Relaxed surfaces of Ni2B (I4/mcm)

Miller indices refer to the conventional cell with roughly a = 5.0 Å, c = 4.2 Å. A slab's termination, or an adsorbate's site, needn't be the most stable one. Unless it was free, the lattice is the bulk crystal's, which may come from another functional.

A (211) slab with C added as an adsorbate (B16CNi32), relaxed in RPBE with the first 24 atoms held:
49
Lattice="3.3475 6.5543 0 -4.9404 6.5543 0 0 0 20.9344" pbc="T T F"
B -2.425 4.216 5.967
B 1.719 4.216 5.967
Ni -0.351 4.576 6.129
Ni -4.486 7.439 6.074
Ni -0.342 7.439 6.074
Ni -1.147 11.13 6.129
Ni -1.51 2.395 6.227
Ni -2.306 8.95 6.227
B 0.625 2.849 6.457
Ni -2.414 6.175 6.545
Ni 1.73 6.175 6.545
B -0.171 9.404 6.457
B -0.591 1.088 7.775
B -1.387 7.643 7.775
Ni -2.538 4.207 7.995
Ni 1.606 4.207 7.995
Ni -0.397 5.813 8.206
Ni -3.4 8.001 8.213
Ni 0.744 8.001 8.213
Ni -1.194 12.368 8.206
Ni -0.483 3.086 8.513
Ni -1.28 9.64 8.513
B -2.423 6.201 8.664
B 1.721 6.201 8.664
B 0.504 4.513 9.788
B -0.285 11.117 9.752
Ni -0.647 1.117 9.921
Ni -1.404 7.669 9.942
Ni -1.52 4.91 10.238
Ni 0.676 9.286 10.241
Ni -2.304 11.495 10.235
Ni -3.409 9.289 10.263
Ni -3.518 6.593 10.398
Ni 0.62 6.51 10.455
B -1.348 9.687 10.573
B -0.568 3.087 10.729
B -2.52 7.939 11.85
B 1.662 7.882 11.842
Ni 0.517 4.484 11.9
Ni -0.249 11.293 11.906
Ni 0.372 1.862 12.217
Ni -1.557 6.169 12.294
Ni 2.61 6.196 12.316
Ni -0.326 8.214 12.304
B 0.572 6.411 12.47
B -3.609 6.656 12.452
Ni -2.141 9.851 12.456
Ni -1.768 3.253 12.562
C -0.3 9.885 13.033

A (211) slab with C added as an adsorbate (B16CNi32), relaxed in RPBE with the first 24 atoms held:
49
Lattice="3.3475 6.5543 0 -4.9404 6.5543 0 0 0 20.9344" pbc="T T F"
B -2.425 4.216 5.967
B 1.719 4.216 5.967
Ni -0.351 4.576 6.129
Ni -4.486 7.439 6.074
Ni -0.342 7.439 6.074
Ni -1.147 11.13 6.129
Ni -1.51 2.395 6.227
Ni -2.306 8.95 6.227
B 0.625 2.849 6.457
Ni -2.414 6.175 6.545
Ni 1.73 6.175 6.545
B -0.171 9.404 6.457
B -0.591 1.088 7.775
B -1.387 7.643 7.775
Ni -2.538 4.207 7.995
Ni 1.606 4.207 7.995
Ni -0.397 5.813 8.206
Ni -3.4 8.001 8.213
Ni 0.744 8.001 8.213
Ni -1.194 12.368 8.206
Ni -0.483 3.086 8.513
Ni -1.28 9.64 8.513
B -2.423 6.201 8.664
B 1.721 6.201 8.664
B -0.297 11.099 9.724
B 0.509 4.551 9.77
Ni -0.6 1.111 9.918
Ni -1.414 7.649 9.931
Ni -1.497 4.952 10.238
Ni -3.468 9.288 10.218
Ni 0.75 9.322 10.223
Ni -2.328 11.475 10.209
Ni 0.647 6.574 10.42
Ni -3.509 6.537 10.481
B -1.357 9.595 10.634
B -0.544 3.074 10.77
Ni -0.464 11.062 11.821
Ni 0.574 4.617 11.859
B -2.498 7.902 11.86
B 1.714 8.085 11.875
Ni -0.305 8.456 12.214
Ni 0.439 1.827 12.254
Ni 2.63 6.255 12.259
Ni -1.299 6.293 12.35
B 0.7 6.662 12.437
Ni -2.403 9.811 12.382
Ni -1.603 3.586 12.518
B -3.44 6.47 12.599
C -2.588 5.174 13.009
